Computed properties of CaYNH2 (P-6m2)

This crystal was modelled from CaScNH2 (P-6m2; itself a randomly generated crystal) by replacing Sc by Y.

Structure relaxed by PBE+D3(BJ) in the program VASP.

Computing times, on virtual CPUs of a shared server
Method | k-points | One run
PBE+D3(BJ) (VASP) | 13×13×5 | 2.4 min on 1 CPU
One run is the wall time to compute the 5-atom cell from scratch, at fixed geometry with those k-points, plus any analysis of its bands, orbitals and charges, which differs between methods.

A machine-learned potential finds that this structure, once disturbed, distorts and gains at least 412 meV per atom.

data_CaYNH2
_symmetry_space_group_name_H-M 'P-6m2'
_symmetry_Int_Tables_number 187
_cell_length_a 3.698
_cell_length_b 3.698
_cell_length_c 8.829
_cell_angle_alpha 90
_cell_angle_beta 90
_cell_angle_gamma 120
loop_
_atom_site_label
_atom_site_fract_x
_atom_site_fract_y
_atom_site_fract_z
H1 0 0 0.3704
N1 0 0 0
Ca1 0.6667 0.3333 0.5
Y1 0.3333 0.6667 0

Ca has 6 H at 2.42 Å; Y has 3 N at 2.13 Å.

Method | Formation energy (eV/atom) | Volume per atom (Å³)
PBE+D3(BJ) | −0.395 | 20.91

It has no band gap in PBE+D3(BJ).